Relaxed point defects in Zr2CN4 (P-3m1)

Each is one defect in a periodic cell, named by the atoms that it adds and removes. Nearby atoms may have rearranged, and its site needn't be the most stable one. Unless it was free, the lattice is the bulk crystal's, which may come from another functional.

One N vacancy (C9N35Zr18, charge +3), loosely relaxed in r2SCAN+rVV10:
62
Lattice="5.3115 -3.0666 -8.0436 0 6.1332 -8.0436 5.3115 3.0666 8.0436" pbc="T T T"
N 5.319 3.06 -14.876
N 5.311 1.034 -12.901
N 3.719 4.187 -12.735
N 6.903 4.196 -12.729
Zr 5.307 1.014 -10.731
Zr 3.414 4.015 -10.632
Zr 7.214 4.013 -10.632
N 5.323 3.28 -9.338
C 5.308 3.109 -8.104
C 3.583 6.109 -8.1
N 5.296 2.92 -6.891
N 3.42 6.198 -6.887
N 7.224 6.224 -6.891
N 3.538 0.009 -6.833
N 7.094 0.005 -6.832
N 1.735 3.052 -6.814
N 8.877 3.055 -6.814
Zr 5.315 -1.027 -5.661
Zr 5.308 5.108 -5.361
Zr 3.554 2.008 -5.342
Zr 7.079 2.015 -5.339
Zr 1.751 5.135 -5.337
Zr 8.881 5.129 -5.34
N 1.782 1.018 -4.853
N 8.843 1.022 -4.858
N 3.53 4.085 -4.915
N 7.087 4.094 -4.917
N 5.313 7.167 -4.919
N 5.315 0.82 -4.695
N 3.55 2.063 -3.16
N 7.085 2.066 -3.16
N 1.792 5.1 -3.158
N 5.318 5.109 -3.196
N 8.829 5.102 -3.157
Zr 1.763 1.028 -2.688
Zr 8.866 1.034 -2.691
Zr 3.556 4.099 -2.691
Zr 7.066 4.095 -2.685
Zr 5.308 7.142 -2.691
Zr 5.316 1.174 -2.591
N 3.733 -0.107 -1.29
N 6.904 -0.113 -1.291
N 1.783 3.074 -1.247
N 5.318 3.085 -1.228
N 8.856 3.061 -1.248
N 3.561 6.125 -1.232
N 7.074 6.124 -1.231
C 7.055 -0.015 -0.059
C 1.789 3.077 -0.023
C 5.314 3.091 0.01
C 8.845 3.072 -0.024
C 3.56 6.125 0.006
C 7.063 6.123 0.007
C 5.312 9.182 -0.023
N 5.311 3.103 1.233
Zr 3.512 2.054 2.705
Zr 7.123 2.052 2.7
Zr 5.318 5.108 2.674
N 3.558 2.033 4.885
N 7.073 2.026 4.887
N 5.319 5.109 4.868
N 5.306 3.053 6.797

One N vacancy (C9N35Zr18, charge -3, atomic moments summing to 1.3 μB), loosely relaxed in r2SCAN+rVV10:
62
Lattice="5.3115 -3.0666 -8.0436 0 6.1332 -8.0436 5.3115 3.0666 8.0436" pbc="T T T"
N 5.304 3.013 -14.839
N 3.473 4.112 -13.008
N 7.132 4.117 -13.022
N 5.316 0.984 -12.897
Zr 5.317 1.088 -10.761
Zr 3.694 4.157 -10.825
Zr 6.917 4.161 -10.826
N 5.309 3.191 -9.309
C 5.307 3.136 -8.077
C 3.628 6.082 -8.086
C 6.999 6.077 -8.084
N 5.302 3.073 -6.852
N 3.575 6.111 -6.862
N 7.041 6.1 -6.858
N 3.468 0.061 -6.818
N 7.151 0.067 -6.819
N 1.757 3.076 -6.786
N 8.859 3.062 -6.778
Zr 5.305 -1.056 -5.361
Zr 5.319 5.093 -5.351
Zr 3.541 2.039 -5.322
Zr 7.094 2.028 -5.323
Zr 1.744 5.135 -5.306
Zr 8.886 5.131 -5.305
N 1.769 1.042 -4.852
N 5.31 1.013 -4.927
N 3.538 4.101 -4.883
N 7.089 4.088 -4.878
N 5.309 7.121 -4.878
N 8.869 1.026 -4.844
N 7.084 2.04 -3.16
N 3.56 2.053 -3.16
N 5.321 5.114 -3.188
N 1.824 5.131 -3.145
N 8.815 5.117 -3.148
Zr 5.316 0.911 -2.759
Zr 1.797 1.013 -2.704
Zr 8.841 1.005 -2.707
Zr 3.561 4.096 -2.7
Zr 7.065 4.088 -2.705
Zr 5.308 7.152 -2.693
N 3.672 -0.074 -1.276
N 6.965 -0.073 -1.273
N 1.798 3.072 -1.23
N 5.323 3.12 -1.196
N 8.849 3.075 -1.228
N 3.669 6.069 -1.187
N 7.001 6.08 -1.198
C 1.821 3.106 -0.001
C 5.316 3.101 0.027
C 8.812 3.103 0
C 3.61 6.097 0.034
C 7.034 6.11 0.025
C 5.307 9.169 0.019
N 5.307 3.079 1.259
Zr 3.563 2.052 2.726
Zr 7.059 2.063 2.733
Zr 5.314 5.111 2.733
N 3.536 2.018 4.892
N 7.077 2.029 4.898
N 5.317 5.12 4.909
N 5.312 3.064 6.837

One N vacancy (C9N35Zr18, charge +1), loosely relaxed in r2SCAN+rVV10:
62
Lattice="5.3115 -3.0666 -8.0436 0 6.1332 -8.0436 5.3115 3.0666 8.0436" pbc="T T T"
C 5.264 3.044 -15.672
N 5.311 1.053 -12.979
N 3.565 4.076 -12.974
N 7.051 4.075 -12.987
Zr 5.31 1.03 -10.752
Zr 3.548 4.089 -10.755
Zr 7.073 4.087 -10.751
N 5.317 3.065 -9.299
C 3.54 0.009 -8.057
C 5.313 3.068 -8.068
N 3.551 0.015 -6.827
N 7.068 0.021 -6.828
N 1.787 3.072 -6.829
N 5.309 3.07 -6.839
N 8.832 3.068 -6.828
N 3.547 6.119 -6.829
N 7.074 6.122 -6.827
Zr 5.312 -0.964 -5.357
Zr 3.544 2.041 -5.385
Zr 7.087 2.042 -5.385
Zr 1.825 5.077 -5.356
Zr 5.315 5.105 -5.384
Zr 8.808 5.079 -5.363
N 1.773 1.027 -4.882
N 5.311 1.043 -4.883
N 8.848 1.022 -4.881
N 3.557 4.079 -4.882
N 7.068 4.083 -4.884
N 5.307 7.149 -4.882
N 5.317 -1.011 -3.193
N 3.554 2.05 -3.192
N 7.075 2.051 -3.192
N 1.78 5.106 -3.193
N 5.317 5.096 -3.191
N 8.849 5.106 -3.192
Zr 5.311 1.033 -2.69
Zr 1.815 1.05 -2.704
Zr 8.807 1.051 -2.707
Zr 3.544 4.09 -2.688
Zr 7.081 4.09 -2.689
Zr 5.31 7.106 -2.707
N 3.555 0.008 -1.244
N 7.073 0.01 -1.242
N 1.793 3.069 -1.243
N 5.317 3.065 -1.233
N 8.841 3.068 -1.242
N 3.551 6.109 -1.243
N 7.082 6.116 -1.244
C 3.552 -0.004 -0.015
C 7.073 -0.001 -0.013
C 1.774 3.079 -0.014
C 5.313 3.066 -0.004
C 3.535 6.122 -0.014
C 7.091 6.127 -0.015
N 5.309 3.067 1.227
Zr 3.545 2.04 2.683
Zr 7.082 2.043 2.688
Zr 5.314 5.106 2.685
N 3.556 2.049 4.904
N 7.07 2.05 4.898
N 5.315 5.091 4.9
N 5.32 3.062 7.28

One N vacancy (C9N35Zr18, charge -1), loosely relaxed in r2SCAN+rVV10:
62
Lattice="5.3115 -3.0666 -8.0436 0 6.1332 -8.0436 5.3115 3.0666 8.0436" pbc="T T T"
C 5.311 3.064 -16.062
N 5.32 3.058 -14.83
N 5.308 0.994 -12.918
N 3.484 4.148 -12.933
N 7.13 4.148 -12.931
Zr 5.313 1.082 -10.765
Zr 3.627 4.088 -10.785
Zr 6.996 4.081 -10.779
N 5.316 3.218 -9.305
C 5.304 3.106 -8.074
C 3.612 6.092 -8.086
C 7.008 6.085 -8.088
C 3.536 0.03 -8.049
N 5.292 2.985 -6.854
N 3.515 6.135 -6.863
N 7.094 6.129 -6.865
N 3.53 0.043 -6.821
N 7.097 0.038 -6.818
N 1.756 3.069 -6.799
N 8.856 3.053 -6.799
Zr 5.31 -1.101 -5.392
Zr 3.556 2.025 -5.342
Zr 7.089 2.017 -5.341
Zr 1.745 5.135 -5.318
Zr 5.319 5.095 -5.342
Zr 8.879 5.143 -5.321
N 8.862 1.044 -4.862
N 1.781 1.051 -4.863
N 3.536 4.084 -4.894
N 7.089 4.074 -4.895
N 5.309 7.124 -4.887
N 5.32 0.923 -4.815
N 3.546 2.031 -3.166
N 7.101 2.024 -3.167
N 1.826 5.105 -3.155
N 5.315 5.12 -3.178
N 8.803 5.103 -3.156
Zr 1.762 1.031 -2.696
Zr 5.319 1.049 -2.704
Zr 8.875 1.019 -2.699
Zr 3.561 4.086 -2.694
Zr 7.06 4.087 -2.698
Zr 5.308 7.163 -2.688
N 3.706 -0.083 -1.273
N 6.928 -0.088 -1.277
N 1.794 3.076 -1.232
N 5.316 3.08 -1.215
N 8.858 3.08 -1.234
N 3.588 6.118 -1.215
N 7.057 6.114 -1.215
C 1.792 3.093 -0.003
C 5.317 3.085 0.013
C 3.566 6.117 0.013
C 7.063 6.124 0.012
N 5.315 3.09 1.242
Zr 3.568 2.063 2.71
Zr 7.056 2.068 2.717
Zr 5.322 5.118 2.695
N 3.539 2.048 4.888
N 7.082 2.053 4.9
N 5.318 5.133 4.888
N 5.307 3.076 6.844

One N vacancy (C9N35Zr18, charge +2, atomic moments summing to 0.5 μB), loosely relaxed in r2SCAN+rVV10:
62
Lattice="5.3115 -3.0666 -8.0436 0 6.1332 -8.0436 5.3115 3.0666 8.0436" pbc="T T T"
N 5.32 3.071 -14.884
N 5.309 1.035 -12.91
N 3.672 4.162 -12.809
N 6.953 4.164 -12.8
Zr 5.313 1.017 -10.734
Zr 3.484 4.056 -10.681
Zr 7.143 4.057 -10.678
N 5.322 3.235 -9.303
C 5.31 3.098 -8.072
C 3.572 6.113 -8.067
C 1.772 3.067 -8.035
C 8.852 3.07 -8.037
N 5.298 2.952 -6.852
N 7.187 6.201 -6.856
N 3.543 0.007 -6.841
N 7.085 0 -6.84
N 1.753 3.062 -6.808
N 8.858 3.065 -6.811
N 3.44 6.184 -6.848
Zr 5.318 -1.025 -5.588
Zr 3.554 2.018 -5.342
Zr 7.078 2.02 -5.342
Zr 1.76 5.125 -5.34
Zr 5.311 5.111 -5.347
Zr 8.868 5.126 -5.341
N 1.779 1.016 -4.866
N 8.847 1.021 -4.866
N 3.533 4.084 -4.894
N 7.084 4.088 -4.899
N 5.311 7.168 -4.898
N 5.313 0.877 -4.761
N 3.556 2.046 -3.162
N 7.078 2.05 -3.164
N 1.781 5.115 -3.164
N 5.314 5.111 -3.179
N 8.848 5.115 -3.162
Zr 1.767 1.029 -2.694
Zr 8.861 1.031 -2.691
Zr 3.546 4.095 -2.683
Zr 7.076 4.096 -2.685
Zr 5.312 7.151 -2.684
Zr 5.315 1.092 -2.635
N 3.699 -0.087 -1.254
N 6.939 -0.091 -1.262
N 1.783 3.073 -1.254
N 8.858 3.061 -1.255
N 5.323 3.059 -1.226
N 3.54 6.14 -1.228
N 7.097 6.136 -1.226
C 7.059 -0.013 -0.032
C 1.782 3.072 -0.029
C 5.314 3.067 0.008
C 8.851 3.07 -0.029
N 5.307 3.082 1.235
Zr 3.521 2.047 2.703
Zr 7.112 2.043 2.701
Zr 5.318 5.109 2.674
N 3.545 2.037 4.878
N 7.089 2.035 4.882
N 5.318 5.109 4.858
N 5.309 3.057 6.789
C 5.314 3.058 8.015

One N vacancy (C9N35Zr18, charge -2, atomic moments summing to 0.7 μB), loosely relaxed in r2SCAN+rVV10:
62
Lattice="5.3115 -3.0666 -8.0436 0 6.1332 -8.0436 5.3115 3.0666 8.0436" pbc="T T T"
N 5.292 3.035 -14.833
N 7.15 4.119 -13.023
N 5.313 0.991 -12.908
N 3.492 4.151 -12.929
Zr 5.331 1.086 -10.764
Zr 3.609 4.089 -10.78
Zr 6.912 4.155 -10.817
N 5.306 3.206 -9.308
C 5.311 3.125 -8.076
C 3.622 6.089 -8.086
C 6.988 6.076 -8.088
C 10.606 6.115 -8.02
N 5.312 3.032 -6.852
N 3.58 6.117 -6.859
N 7.078 6.121 -6.865
N 3.494 0.049 -6.815
N 7.107 0.074 -6.828
N 1.757 3.067 -6.799
N 8.861 3.058 -6.774
Zr 5.334 -1.08 -5.386
Zr 3.548 2.029 -5.334
Zr 7.085 2.026 -5.336
Zr 1.755 5.137 -5.311
Zr 5.326 5.092 -5.347
Zr 8.893 5.142 -5.309
N 1.766 1.05 -4.862
N 5.303 0.965 -4.858
N 8.853 1.038 -4.856
N 3.546 4.088 -4.891
N 7.101 4.082 -4.889
N 5.319 7.12 -4.879
N 3.547 2.027 -3.167
N 7.094 2.044 -3.161
N 1.831 5.14 -3.155
N 5.319 5.111 -3.182
N 8.826 5.091 -3.147
Zr 1.761 1.034 -2.694
Zr 5.324 0.999 -2.724
Zr 8.847 1.001 -2.713
Zr 3.555 4.095 -2.705
Zr 7.066 4.091 -2.698
Zr 5.301 7.152 -2.691
N 3.654 -0.067 -1.276
N 6.91 -0.092 -1.277
N 1.792 3.081 -1.24
N 5.322 3.079 -1.21
N 8.844 3.073 -1.227
N 3.687 6.059 -1.182
N 7.064 6.115 -1.213
C 1.795 3.114 -0.01
C 5.315 3.08 0.016
C 8.822 3.096 0.001
C 3.621 6.09 0.038
C 7.067 6.123 0.014
N 5.305 3.081 1.247
Zr 3.575 2.051 2.718
Zr 7.064 2.069 2.725
Zr 5.311 5.117 2.712
N 3.539 2.021 4.894
N 7.073 2.062 4.898
N 5.306 5.125 4.898
N 5.301 3.069 6.843

One N vacancy (C9N35Zr18, charge -4, atomic moments summing to 0.7 μB), loosely relaxed in r2SCAN+rVV10:
62
Lattice="5.3115 -3.0666 -8.0436 0 6.1332 -8.0436 5.3115 3.0666 8.0436" pbc="T T T"
N 5.293 2.952 -14.852
N 7.131 4.067 -13.069
N 3.482 4.065 -13.03
N 5.324 0.985 -12.884
Zr 5.32 1.077 -10.762
Zr 3.687 4.173 -10.833
Zr 6.903 4.194 -10.846
N 5.309 3.213 -9.333
C 5.311 3.189 -8.098
C 3.641 6.074 -8.103
C 6.982 6.075 -8.099
N 5.311 3.149 -6.875
N 3.602 6.094 -6.879
N 7.024 6.097 -6.875
N 3.439 0.062 -6.804
N 7.174 0.077 -6.808
N 1.76 3.066 -6.776
N 8.857 3.055 -6.765
Zr 5.31 -1.014 -5.297
Zr 3.524 2.031 -5.304
Zr 7.102 2.022 -5.302
Zr 1.754 5.115 -5.307
Zr 5.324 5.095 -5.345
Zr 8.883 5.116 -5.303
N 5.307 1.1 -4.99
N 3.548 4.101 -4.882
N 7.091 4.09 -4.881
N 5.311 7.124 -4.886
N 1.731 1.036 -4.847
N 8.898 1.025 -4.838
N 5.318 5.108 -3.188
N 3.557 2.072 -3.141
N 7.077 2.062 -3.143
N 1.806 5.137 -3.145
N 8.838 5.115 -3.147
Zr 5.313 0.868 -2.793
Zr 1.808 0.995 -2.718
Zr 8.815 0.988 -2.718
Zr 3.557 4.105 -2.701
Zr 7.072 4.099 -2.706
Zr 5.309 7.139 -2.696
N 3.668 -0.071 -1.294
N 6.949 -0.073 -1.289
N 1.796 3.079 -1.217
N 8.851 3.074 -1.213
N 5.328 3.176 -1.183
N 3.69 6.054 -1.171
N 7 6.074 -1.185
C 1.831 3.114 0.011
C 5.315 3.127 0.037
C 8.798 3.102 0.014
C 3.621 6.086 0.048
C 7.035 6.101 0.036
C 5.307 9.13 0.01
N 5.301 3.074 1.269
Zr 3.545 2.053 2.739
Zr 7.082 2.059 2.738
Zr 5.313 5.114 2.749
N 3.538 1.999 4.905
N 7.073 2.01 4.902
N 5.313 5.114 4.932
N 5.323 3.048 6.826

One Zr vacancy (C9N36Zr17, charge -4), loosely relaxed in r2SCAN+rVV10:
62
Lattice="5.3115 -3.0666 -8.0436 0 6.1332 -8.0436 5.3115 3.0666 8.0436" pbc="T T T"
N 5.291 2.675 -14.947
N 5.309 1.002 -12.869
N 3.482 4.06 -12.914
N 7.131 4.059 -12.913
Zr 3.551 4.102 -10.824
Zr 7.068 4.101 -10.824
Zr 5.31 1.01 -10.714
N 5.31 2.863 -9.232
C 5.315 2.993 -8.019
N 3.196 0.189 -6.901
N 7.416 0.207 -6.903
N 1.745 3.06 -6.824
N 5.319 3.13 -6.796
N 8.871 3.054 -6.818
N 3.586 6.116 -6.798
N 7.024 6.102 -6.795
Zr 3.563 2.005 -5.344
Zr 7.059 2.005 -5.34
Zr 1.745 5.149 -5.344
Zr 5.315 5.107 -5.341
Zr 8.874 5.15 -5.338
N 5.307 1.088 -4.87
N 3.53 4.089 -4.884
N 7.089 4.083 -4.875
N 5.305 7.162 -4.876
N 1.746 1.037 -4.828
N 8.867 1.033 -4.824
N 3.52 2.046 -3.159
N 7.102 2.047 -3.154
N 1.766 5.096 -3.155
N 5.312 5.109 -3.179
N 8.862 5.097 -3.157
N 5.313 -1.018 -2.836
Zr 5.308 1.015 -2.78
Zr 1.748 1.037 -2.669
Zr 8.865 1.033 -2.671
Zr 3.527 4.085 -2.721
Zr 7.092 4.088 -2.72
Zr 5.312 7.171 -2.72
N 1.753 3.049 -1.274
N 8.872 3.066 -1.272
N 3.366 0.09 -1.193
N 7.27 0.103 -1.186
N 5.311 3.101 -1.233
N 3.585 6.107 -1.23
N 7.051 6.115 -1.237
C 1.918 3.156 -0.051
C 5.308 9.025 -0.051
C 3.471 0.04 0.021
C 7.149 0.037 0.026
C 5.306 3.099 -0.003
C 8.697 3.156 -0.05
C 3.573 6.113 0
C 7.052 6.12 -0.006
N 5.302 3.094 1.223
Zr 3.495 2.044 2.696
Zr 7.124 2.045 2.697
Zr 5.31 5.109 2.721
N 3.554 2.056 4.888
N 7.071 2.063 4.881
N 5.307 5.114 4.889
N 5.326 3.087 6.77

One Zr vacancy (C9N36Zr17, charge -3, atomic moments summing to 0.7 μB), loosely relaxed in r2SCAN+rVV10:
62
Lattice="5.3115 -3.0666 -8.0436 0 6.1332 -8.0436 5.3115 3.0666 8.0436" pbc="T T T"
N 5.295 2.68 -14.92
N 5.31 0.999 -12.852
N 3.479 4.058 -12.892
N 7.137 4.058 -12.888
Zr 3.511 4.077 -10.816
Zr 7.108 4.071 -10.813
Zr 5.306 1.008 -10.696
N 5.314 3.062 -9.283
C 5.311 3.079 -8.055
N 3.201 0.188 -6.876
N 7.414 0.204 -6.878
N 1.733 3.053 -6.815
N 5.309 3.093 -6.828
N 8.882 3.051 -6.812
N 3.546 6.133 -6.833
N 7.064 6.129 -6.828
Zr 3.55 2.005 -5.342
Zr 7.071 2.005 -5.339
Zr 1.741 5.143 -5.339
Zr 5.311 5.11 -5.34
Zr 8.884 5.14 -5.338
N 5.308 1.102 -4.851
N 3.529 4.09 -4.889
N 7.088 4.088 -4.884
N 5.306 7.166 -4.883
N 1.744 1.037 -4.81
N 8.871 1.034 -4.806
N 5.313 5.111 -3.188
N 5.315 -1.027 -3.085
N 3.509 2.053 -3.149
N 7.11 2.05 -3.145
N 1.765 5.076 -3.143
N 8.859 5.083 -3.148
Zr 5.306 1.06 -2.775
Zr 1.748 1.035 -2.652
Zr 8.868 1.037 -2.655
Zr 3.532 4.083 -2.702
Zr 7.089 4.084 -2.701
Zr 5.312 7.17 -2.7
N 1.754 3.046 -1.25
N 3.552 -0.003 -1.245
N 7.081 -0.003 -1.24
N 5.311 3.101 -1.226
N 8.872 3.064 -1.248
N 3.579 6.109 -1.224
N 7.051 6.113 -1.228
C 3.551 -0.003 -0.017
C 7.071 -0.004 -0.012
C 5.307 3.106 0.005
C 1.916 3.152 -0.026
C 8.701 3.154 -0.025
C 3.576 6.112 0.007
C 7.045 6.116 0.003
C 5.311 9.029 -0.025
N 5.305 3.107 1.231
Zr 3.499 2.054 2.703
Zr 7.121 2.056 2.703
Zr 5.312 5.106 2.729
N 3.564 2.065 4.903
N 7.061 2.064 4.896
N 5.309 5.114 4.899
N 5.328 3.087 6.794

One C vacancy (C8N36Zr18, charge -4), loosely relaxed in r2SCAN+rVV10:
62
Lattice="5.3115 -3.0666 -8.0436 0 6.1332 -8.0436 5.3115 3.0666 8.0436" pbc="T T T"
N 5.312 3.065 -14.52
N 5.311 0.955 -12.898
N 3.481 4.123 -12.899
N 7.143 4.123 -12.898
Zr 5.311 1.044 -10.757
Zr 3.554 4.082 -10.756
Zr 7.062 4.081 -10.756
N 5.318 3.062 -9.258
C 3.535 0.014 -8.043
C 1.778 3.055 -8.044
C 5.313 3.066 -8.029
N 3.501 0.001 -6.817
N 7.117 0.003 -6.817
N 1.747 3.037 -6.818
N 8.871 3.044 -6.819
N 5.309 3.069 -6.804
N 3.565 6.174 -6.818
N 7.061 6.173 -6.819
Zr 5.316 -1.201 -5.467
Zr 1.62 5.197 -5.468
Zr 9.004 5.193 -5.465
Zr 3.534 2.04 -5.286
Zr 7.092 2.04 -5.283
Zr 5.314 5.124 -5.286
N 1.747 1.011 -4.853
N 5.31 1.014 -4.898
N 8.874 1.012 -4.853
N 3.532 4.098 -4.901
N 7.085 4.095 -4.898
N 5.31 7.186 -4.848
N 5.312 -1.048 -3.195
N 1.753 5.122 -3.19
N 8.876 5.123 -3.189
N 3.533 2.036 -3.145
N 7.093 2.038 -3.144
N 5.312 5.124 -3.145
Zr 5.31 1.014 -2.757
Zr 3.534 4.094 -2.763
Zr 7.088 4.097 -2.759
Zr 1.614 0.94 -2.577
Zr 9.008 0.938 -2.576
Zr 5.31 7.338 -2.576
N 3.563 -0.038 -1.227
N 7.059 -0.04 -1.228
N 1.752 3.091 -1.227
N 5.315 3.067 -1.238
N 8.877 3.099 -1.226
N 3.507 6.133 -1.229
N 7.123 6.134 -1.227
C 3.561 0.002 -0.001
C 7.063 -0.001 -0.002
C 1.778 3.078 0
C 5.311 3.07 -0.013
C 3.534 6.124 -0.002
N 5.306 3.073 1.216
Zr 7.07 2.05 2.712
Zr 3.558 2.052 2.711
Zr 5.313 5.094 2.711
N 3.48 2.012 4.856
N 7.144 2.013 4.854
N 5.312 5.181 4.853
N 5.311 3.069 6.483

One C vacancy (C8N36Zr18, charge -3, atomic moments summing to 0.7 μB), loosely relaxed in r2SCAN+rVV10:
62
Lattice="5.3115 -3.0666 -8.0436 0 6.1332 -8.0436 5.3115 3.0666 8.0436" pbc="T T T"
N 5.301 3.065 -14.589
N 5.308 0.97 -12.897
N 3.492 4.117 -12.894
N 7.124 4.119 -12.9
Zr 5.309 1.037 -10.749
Zr 3.552 4.088 -10.75
Zr 7.072 4.088 -10.748
N 5.319 3.062 -9.27
C 3.531 0.019 -8.044
C 5.312 3.066 -8.04
N 3.499 0.011 -6.817
N 7.117 0.016 -6.817
N 1.751 3.035 -6.818
N 8.86 3.035 -6.818
N 5.307 3.069 -6.814
N 3.567 6.17 -6.818
N 7.051 6.168 -6.817
Zr 5.311 -1.169 -5.464
Zr 1.645 5.183 -5.458
Zr 8.974 5.178 -5.459
Zr 3.533 2.036 -5.304
Zr 7.096 2.038 -5.299
Zr 5.31 5.123 -5.304
N 5.312 1.012 -4.895
N 3.525 4.098 -4.898
N 7.087 4.097 -4.894
N 1.751 1.017 -4.846
N 8.87 1.011 -4.845
N 5.306 7.178 -4.84
N 5.318 -1.049 -3.204
N 1.748 5.126 -3.198
N 8.876 5.122 -3.194
N 3.537 2.041 -3.148
N 7.095 2.036 -3.145
N 5.315 5.122 -3.148
Zr 5.311 1.006 -2.742
Zr 3.523 4.104 -2.749
Zr 7.096 4.099 -2.742
Zr 1.671 0.968 -2.588
Zr 8.958 0.967 -2.594
Zr 5.312 7.279 -2.588
N 3.573 -0.031 -1.229
N 7.058 -0.033 -1.227
N 1.766 3.1 -1.228
N 5.316 3.066 -1.23
N 8.872 3.099 -1.227
N 3.509 6.119 -1.229
N 7.123 6.124 -1.229
C 3.568 0.004 -0.002
C 7.057 0 0
C 1.785 3.089 -0.001
C 5.31 3.069 -0.005
C 3.53 6.112 -0.001
C 7.091 6.115 -0.002
N 5.304 3.073 1.226
Zr 3.555 2.048 2.704
Zr 7.068 2.052 2.707
Zr 5.313 5.094 2.706
N 3.513 2.024 4.863
N 7.116 2.026 4.857
N 5.318 5.147 4.858
N 5.323 3.068 6.563

One interstitial N atom (C9N37Zr18, charge +1), loosely relaxed in r2SCAN+rVV10:
64
Lattice="5.3115 -3.0666 -8.0436 0 6.1332 -8.0436 5.3115 3.0666 8.0436" pbc="T T T"
N 4.858 3.143 -14.962
N 5.273 1.002 -12.887
N 3.529 4.124 -12.866
Zr 5.301 1.021 -10.706
Zr 3.566 4.094 -10.731
Zr 7.079 4.045 -10.496
N 5.307 3.067 -9.213
C 7.074 0.115 -8.06
C 5.298 3.062 -7.981
C 8.855 3.059 -7.982
C 7.082 6.125 -7.977
N 4.025 6.25 -6.936
N 3.514 0.023 -6.782
N 7.069 0.227 -6.84
N 1.76 3.017 -6.79
N 5.298 3.06 -6.757
N 8.841 3.066 -6.757
N 7.088 6.158 -6.752
N 1.815 6.625 -6.699
N 1.788 7.047 -5.456
Zr 5.228 -0.978 -5.445
Zr 1.759 4.908 -5.359
Zr 3.546 2.034 -5.331
Zr 7.084 2.039 -5.343
Zr 5.336 5.127 -5.321
Zr 8.821 5.121 -5.321
N 5.293 1.003 -4.862
N 8.863 1.003 -4.861
N 3.561 4.081 -4.854
N 1.77 1.04 -4.812
N 7.072 4.085 -4.838
N 5.328 7.192 -4.816
N 5.465 -1.125 -3.293
N 7.085 2.025 -3.156
N 1.766 5.166 -3.166
N 3.561 2.035 -3.137
N 5.309 5.117 -3.138
N 8.849 5.115 -3.134
Zr 5.331 0.976 -2.718
Zr 8.83 0.97 -2.708
Zr 3.537 4.093 -2.669
Zr 7.075 4.088 -2.653
Zr 5.284 7.166 -2.682
Zr 1.767 1.037 -2.648
N 3.712 -0.1 -1.31
N 7.076 -0.055 -1.165
N 1.768 3.077 -1.243
N 5.335 3.063 -1.195
N 8.837 3.063 -1.197
N 3.547 6.124 -1.169
N 7.079 6.11 -1.204
C 3.884 -0.004 -0.1
C 10.301 -0.017 -0.086
C 5.333 3.078 0.029
C 8.831 3.076 0.027
C 7.076 6.103 0.019
N 5.332 3.096 1.264
Zr 3.638 2.09 2.602
Zr 7.087 2.062 2.739
Zr 5.306 5.093 2.718
N 3.399 1.946 4.762
N 7.086 2.054 4.937
N 5.293 5.096 4.907
N 5.152 2.979 6.743

One interstitial N atom (C9N37Zr18, charge +3), loosely relaxed in r2SCAN+rVV10:
64
Lattice="5.3115 -3.0666 -8.0436 0 6.1332 -8.0436 5.3115 3.0666 8.0436" pbc="T T T"
N 5.27 3.103 -14.916
N 5.345 1.038 -12.908
N 3.528 4.177 -12.943
N 6.826 4.123 -12.848
N 5.858 3.999 -11.934
Zr 5.336 1.051 -10.758
Zr 3.495 4.072 -10.719
Zr 7.334 3.894 -10.211
N 5.318 3.059 -9.264
C 1.781 3.075 -8.052
C 10.562 6.108 -8.102
C 5.298 3.052 -8.028
C 3.489 6.123 -8.043
C 7.042 6.137 -8.005
N 3.461 0.076 -6.904
N 7.056 -0.044 -6.848
N 5.302 3.046 -6.805
N 1.762 3.081 -6.82
N 3.337 6.208 -6.82
N 7.053 6.171 -6.781
N 8.878 3.036 -6.728
Zr 5.105 -0.873 -5.736
Zr 3.505 2.042 -5.378
Zr 7.07 2.027 -5.36
Zr 1.809 5.028 -5.382
Zr 5.326 5.092 -5.358
Zr 8.87 5.144 -5.342
N 1.737 1.016 -4.873
N 5.274 0.982 -4.907
N 8.831 0.963 -4.858
N 3.554 4.063 -4.882
N 7.103 4.079 -4.897
N 5.242 7.157 -4.88
N 5.444 -1.057 -3.257
N 3.555 1.989 -3.185
N 7.066 2.018 -3.199
N 5.339 5.092 -3.196
N 8.844 5.127 -3.19
N 1.894 5.107 -3.128
Zr 1.75 1.016 -2.704
Zr 5.331 1.037 -2.695
Zr 8.827 0.98 -2.701
Zr 3.608 4.015 -2.682
Zr 7.09 4.08 -2.702
Zr 5.319 7.128 -2.706
N 1.804 3.034 -1.262
N 8.811 3.056 -1.311
N 3.644 -0.094 -1.219
N 7.049 -0.053 -1.195
N 5.327 3.003 -1.241
N 7.11 6.132 -1.238
N 3.711 6.042 -1.13
C 8.785 3.104 -0.095
C 1.783 3.026 -0.039
C 5.286 3.023 -0.009
C 3.651 6.067 0.106
N 5.248 3.048 1.221
Zr 3.494 2.037 2.674
Zr 7.008 2.05 2.671
Zr 5.293 5.096 2.708
N 3.409 1.92 4.867
N 7.07 2.022 4.867
N 5.284 5.112 4.883
N 5.228 2.995 6.756
